Relaxed structures from a DFT study of Al(CH3)2 adsorbed on Al-terminated RuAl(100)

They can include metastable forms and reference structures, such as a clean host or a free molecule. Learned potentials proposed many of the starting structures, and made any amorphous part.

A slab (Al49C2H6Ru36), relaxed in rev-vdW-DF2 with the first 48 atoms held:
93
Lattice="10.7907 0 0 -4.1503 9.9606 0 0 0 25" pbc="T T F"
Al 0 0 6
Al 4.15 0.83 6
Al 8.3 1.66 6
Al 1.66 2.49 6
Al 5.81 3.32 6
Al -0.83 4.15 6
Al 3.32 4.98 6
Al 7.471 5.81 6
Al 0.83 6.64 6
Al 4.98 7.471 6
Al -1.66 8.3 6
Al 2.49 9.131 6
Ru 2.075 0.415 7.496
Ru 6.225 1.245 7.496
Ru -0.415 2.075 7.496
Ru 3.735 2.905 7.496
Ru 7.886 3.735 7.496
Ru 1.245 4.565 7.496
Ru 5.395 5.395 7.496
Ru -1.245 6.225 7.496
Ru 2.905 7.056 7.496
Ru 7.055 7.886 7.496
Ru 0.415 8.716 7.496
Ru 4.565 9.546 7.496
Al 0 0 8.993
Al 4.15 0.83 8.993
Al 8.3 1.66 8.993
Al 1.66 2.49 8.993
Al 5.81 3.32 8.993
Al -0.83 4.15 8.993
Al 3.32 4.98 8.993
Al 7.471 5.81 8.993
Al 0.83 6.64 8.993
Al 4.98 7.471 8.993
Al -1.66 8.3 8.993
Al 2.49 9.131 8.993
Ru 2.075 0.415 10.489
Ru 6.225 1.245 10.489
Ru -0.415 2.075 10.489
Ru 3.735 2.905 10.489
Ru 7.886 3.735 10.489
Ru 1.245 4.565 10.489
Ru 5.395 5.395 10.489
Ru -1.245 6.225 10.489
Ru 2.905 7.056 10.489
Ru 7.055 7.886 10.489
Ru 0.415 8.716 10.489
Ru 4.565 9.546 10.489
Al -0.844 4.146 11.947
Al 4.149 0.826 11.953
Al 8.303 1.66 11.954
Al 1.66 2.488 11.953
Al 5.802 3.346 11.979
Al 3.346 4.988 11.989
Al 7.444 5.813 11.99
Al 0.851 6.649 11.953
Al 4.989 7.449 12.002
Al -1.669 8.302 11.959
Al 2.494 9.119 11.955
Al 6.636 9.958 11.96
Ru 2.077 0.418 13.506
Ru 6.226 1.227 13.494
Ru -0.418 2.086 13.518
Ru 3.739 2.91 13.51
Ru 7.868 3.741 13.503
Ru 1.217 4.561 13.493
Ru -1.215 6.231 13.494
Ru 2.937 7.052 13.526
Ru 7.036 7.88 13.536
Ru 0.411 8.712 13.527
Ru 4.562 9.558 13.53
Ru 5.394 5.407 14.001
Al 0.015 0.017 14.77
Al 4.142 0.83 14.777
Al 8.303 1.671 14.776
Al 1.662 2.483 14.774
Al 5.835 3.172 14.816
Al -0.853 4.144 14.777
Al 3.154 4.939 14.834
Al 7.641 5.843 14.835
Al 0.861 6.65 14.775
Al -1.674 8.307 14.774
Al 2.477 9.121 14.771
Al 4.949 7.651 14.964
Al 5.36 5.578 16.477
H 4.78 8.497 17.02
C 4.986 7.452 17.32
H 5.803 3.37 17.822
H 4.126 7.179 17.957
H 5.883 7.527 17.96
C 5.585 4.423 18.07
H 4.672 4.429 18.688
H 6.412 4.786 18.702

A slab (Al49C2H6Ru36), relaxed in rev-vdW-DF2 with the first 48 atoms held:
93
Lattice="10.7907 0 0 -4.1503 9.9606 0 0 0 25" pbc="T T F"
Al 0 0 6
Al 4.15 0.83 6
Al 8.3 1.66 6
Al 1.66 2.49 6
Al 5.81 3.32 6
Al -0.83 4.15 6
Al 3.32 4.98 6
Al 7.471 5.81 6
Al 0.83 6.64 6
Al 4.98 7.471 6
Al -1.66 8.3 6
Al 2.49 9.131 6
Ru 2.075 0.415 7.496
Ru 6.225 1.245 7.496
Ru -0.415 2.075 7.496
Ru 3.735 2.905 7.496
Ru 7.886 3.735 7.496
Ru 1.245 4.565 7.496
Ru 5.395 5.395 7.496
Ru -1.245 6.225 7.496
Ru 2.905 7.056 7.496
Ru 7.055 7.886 7.496
Ru 0.415 8.716 7.496
Ru 4.565 9.546 7.496
Al 0 0 8.993
Al 4.15 0.83 8.993
Al 8.3 1.66 8.993
Al 1.66 2.49 8.993
Al 5.81 3.32 8.993
Al -0.83 4.15 8.993
Al 3.32 4.98 8.993
Al 7.471 5.81 8.993
Al 0.83 6.64 8.993
Al 4.98 7.471 8.993
Al -1.66 8.3 8.993
Al 2.49 9.131 8.993
Ru 2.075 0.415 10.489
Ru 6.225 1.245 10.489
Ru -0.415 2.075 10.489
Ru 3.735 2.905 10.489
Ru 7.886 3.735 10.489
Ru 1.245 4.565 10.489
Ru 5.395 5.395 10.489
Ru -1.245 6.225 10.489
Ru 2.905 7.056 10.489
Ru 7.055 7.886 10.489
Ru 0.415 8.716 10.489
Ru 4.565 9.546 10.489
Al -0.816 4.154 11.947
Al 4.141 0.852 12.002
Al 8.28 1.651 11.953
Al 1.687 2.487 11.991
Al 5.785 3.312 11.989
Al 3.329 4.955 11.979
Al 7.47 5.812 11.953
Al 0.827 6.64 11.954
Al 4.981 7.474 11.953
Al -1.656 8.303 11.96
Al 2.486 9.142 11.955
Al -4.141 9.959 11.959
Ru 2.094 0.42 13.536
Ru 6.193 1.248 13.526
Ru -0.445 2.069 13.494
Ru 7.913 3.739 13.494
Ru 1.263 4.559 13.503
Ru 5.392 5.39 13.51
Ru -1.242 6.214 13.518
Ru 2.905 7.074 13.494
Ru 7.053 7.882 13.506
Ru 0.418 8.703 13.53
Ru 4.569 9.549 13.527
Ru 3.736 2.893 14.002
Al 8.27 1.65 14.775
Al 1.489 2.458 14.836
Al 5.976 3.362 14.835
Al -0.807 4.157 14.777
Al 3.296 5.129 14.817
Al 7.468 5.817 14.774
Al 0.827 6.629 14.776
Al 4.988 7.47 14.777
Al -1.675 8.284 14.769
Al 2.504 9.139 14.77
Al -4.136 9.954 14.774
Al 4.181 0.648 14.964
Al 3.77 2.718 16.477
H 0.203 9.756 17.016
C 4.145 0.84 17.315
H 3.322 4.917 17.835
H 3.247 0.764 17.954
H 5.004 1.115 17.954
C 3.545 3.864 18.077
H 2.722 3.494 18.71
H 4.46 3.858 18.692

A slab (Al49C2H6Ru36), relaxed in rev-vdW-DF2 with the first 48 atoms held:
93
Lattice="10.7907 0 0 -4.1503 9.9606 0 0 0 25" pbc="T T F"
Al 0 0 6
Al 4.15 0.83 6
Al 8.3 1.66 6
Al 1.66 2.49 6
Al 5.81 3.32 6
Al -0.83 4.15 6
Al 3.32 4.98 6
Al 7.471 5.81 6
Al 0.83 6.64 6
Al 4.98 7.471 6
Al -1.66 8.3 6
Al 2.49 9.131 6
Ru 2.075 0.415 7.496
Ru 6.225 1.245 7.496
Ru -0.415 2.075 7.496
Ru 3.735 2.905 7.496
Ru 7.886 3.735 7.496
Ru 1.245 4.565 7.496
Ru 5.395 5.395 7.496
Ru -1.245 6.225 7.496
Ru 2.905 7.056 7.496
Ru 7.055 7.886 7.496
Ru 0.415 8.716 7.496
Ru 4.565 9.546 7.496
Al 0 0 8.993
Al 4.15 0.83 8.993
Al 8.3 1.66 8.993
Al 1.66 2.49 8.993
Al 5.81 3.32 8.993
Al -0.83 4.15 8.993
Al 3.32 4.98 8.993
Al 7.471 5.81 8.993
Al 0.83 6.64 8.993
Al 4.98 7.471 8.993
Al -1.66 8.3 8.993
Al 2.49 9.131 8.993
Ru 2.075 0.415 10.489
Ru 6.225 1.245 10.489
Ru -0.415 2.075 10.489
Ru 3.735 2.905 10.489
Ru 7.886 3.735 10.489
Ru 1.245 4.565 10.489
Ru 5.395 5.395 10.489
Ru -1.245 6.225 10.489
Ru 2.905 7.056 10.489
Ru 7.055 7.886 10.489
Ru 0.415 8.716 10.489
Ru 4.565 9.546 10.489
Al 4.137 0.823 11.969
Al 8.301 1.682 11.954
Al 1.658 2.479 11.969
Al 5.812 3.334 11.969
Al -0.83 4.154 11.973
Al 3.329 4.986 11.968
Al 7.47 5.824 11.996
Al 0.826 6.638 11.972
Al 5.005 7.463 11.984
Al -1.672 8.296 11.996
Al 2.471 9.123 11.953
Al -4.134 9.941 11.985
Ru 4.549 9.557 13.445
Ru 2.058 0.396 13.549
Ru 6.223 1.247 13.511
Ru -0.415 2.064 13.527
Ru 3.733 2.907 13.507
Ru 7.887 3.738 13.532
Ru 1.259 4.556 13.525
Ru 5.406 5.418 13.549
Ru -1.25 6.228 13.544
Ru 2.913 7.059 13.524
Ru 0.415 8.713 13.53
Ru 7.081 7.87 13.639
Al 4.143 0.835 14.772
Al 8.296 1.651 14.779
Al 1.666 2.471 14.794
Al 5.802 3.325 14.773
Al -0.821 4.153 14.781
Al 3.339 4.982 14.793
Al 0.831 6.631 14.78
Al 2.498 9.138 14.778
Al 10.709 0.013 14.868
Al 7.487 5.747 14.919
Al 4.936 7.54 14.857
Al -1.59 8.309 14.919
Al 7.128 7.848 16.502
H 7.783 4.926 16.962
H -0.698 8.332 16.959
C 7.216 5.848 17.224
C -1.766 8.514 17.216
H 6.195 5.522 17.465
H -1.846 9.582 17.461
H 7.708 6.153 18.164
H -1.872 7.94 18.152

A slab (Al49C2H6Ru36), relaxed in rev-vdW-DF2 with the first 48 atoms held:
93
Lattice="10.7907 0 0 -4.1503 9.9606 0 0 0 25" pbc="T T F"
Al 0 0 6
Al 4.15 0.83 6
Al 8.3 1.66 6
Al 1.66 2.49 6
Al 5.81 3.32 6
Al -0.83 4.15 6
Al 3.32 4.98 6
Al 7.471 5.81 6
Al 0.83 6.64 6
Al 4.98 7.471 6
Al -1.66 8.3 6
Al 2.49 9.131 6
Ru 2.075 0.415 7.496
Ru 6.225 1.245 7.496
Ru -0.415 2.075 7.496
Ru 3.735 2.905 7.496
Ru 7.886 3.735 7.496
Ru 1.245 4.565 7.496
Ru 5.395 5.395 7.496
Ru -1.245 6.225 7.496
Ru 2.905 7.056 7.496
Ru 7.055 7.886 7.496
Ru 0.415 8.716 7.496
Ru 4.565 9.546 7.496
Al 0 0 8.993
Al 4.15 0.83 8.993
Al 8.3 1.66 8.993
Al 1.66 2.49 8.993
Al 5.81 3.32 8.993
Al -0.83 4.15 8.993
Al 3.32 4.98 8.993
Al 7.471 5.81 8.993
Al 0.83 6.64 8.993
Al 4.98 7.471 8.993
Al -1.66 8.3 8.993
Al 2.49 9.131 8.993
Ru 2.075 0.415 10.489
Ru 6.225 1.245 10.489
Ru -0.415 2.075 10.489
Ru 3.735 2.905 10.489
Ru 7.886 3.735 10.489
Ru 1.245 4.565 10.489
Ru 5.395 5.395 10.489
Ru -1.245 6.225 10.489
Ru 2.905 7.056 10.489
Ru 7.055 7.886 10.489
Ru 0.415 8.716 10.489
Ru 4.565 9.546 10.489
Al 8.303 1.646 11.947
Al 4.15 0.825 11.96
Al 1.665 2.483 11.959
Al 5.809 3.32 11.953
Al -0.83 4.173 11.953
Al 3.317 4.978 11.953
Al 7.468 5.837 11.989
Al 0.818 6.64 11.955
Al 5.007 7.472 11.979
Al -1.683 8.301 12.002
Al 2.489 9.133 11.954
Al -4.137 9.937 11.991
Ru 2.078 0.396 13.536
Ru 6.236 1.247 13.518
Ru -0.421 2.106 13.494
Ru 3.737 2.909 13.506
Ru 7.892 3.708 13.494
Ru 1.243 4.561 13.527
Ru 5.399 5.401 13.51
Ru -1.261 6.254 13.526
Ru 2.888 7.049 13.494
Ru 0.428 8.718 13.53
Ru 4.578 9.532 13.503
Ru 7.067 7.889 14.002
Al -0.036 0.17 14.835
Al 4.16 0.85 14.769
Al 8.303 1.637 14.777
Al 1.672 2.48 14.774
Al 5.803 3.32 14.774
Al -0.833 4.183 14.775
Al 3.324 4.973 14.777
Al 7.496 5.641 14.835
Al 0.827 6.624 14.77
Al 4.834 7.436 14.817
Al 2.499 9.138 14.776
Al -1.48 8.341 14.964
Al 7.239 7.926 16.477
H -0.63 8.508 17.018
C -1.674 8.3 17.317
H 5.034 7.5 17.831
H -1.599 7.402 17.956
H -1.949 9.159 17.956
C 6.091 7.7 18.075
H 6.447 6.862 18.696
H 6.115 8.606 18.703
